Relaxed crystal structures

Hf9Os4Si (P63/mmc), relaxed in r2SCAN:
{"group": "P6_3/mmc", "cell": {"a": 8.573, "c": 8.359}, "sites": [["Hf", "6h", 0.5418, 0.0836, 0.25], ["Hf", "12k", 0.1943, 0.3886, 0.0568], ["Si", "2a", 0, 0, 0], ["Os", "6h", 0.8882, 0.7764, 0.25], ["Os", "2c", "1/3", "2/3", 0.25]]}

Hf9Re4Cu (P63/mmc), relaxed in r2SCAN:
{"group": "P6_3/mmc", "cell": {"a": 8.581, "c": 8.493}, "sites": [["Hf", "6h", 0.541, 0.082, 0.25], ["Hf", "12k", 0.1957, 0.3914, 0.0533], ["Re", "2a", 0, 0, 0], ["Re", "6h", 0.8903, 0.7806, 0.25], ["Cu", "2c", "1/3", "2/3", 0.25]]}

Hf9Re4Be (P63/mmc), relaxed in r2SCAN:
{"group": "P6_3/mmc", "cell": {"a": 8.491, "c": 8.565}, "sites": [["Hf", "6h", 0.5397, 0.0794, 0.25], ["Hf", "12k", 0.1979, 0.3958, 0.0525], ["Re", "2a", 0, 0, 0], ["Re", "6h", 0.8905, 0.781, 0.25], ["Be", "2c", "1/3", "2/3", 0.25]]}
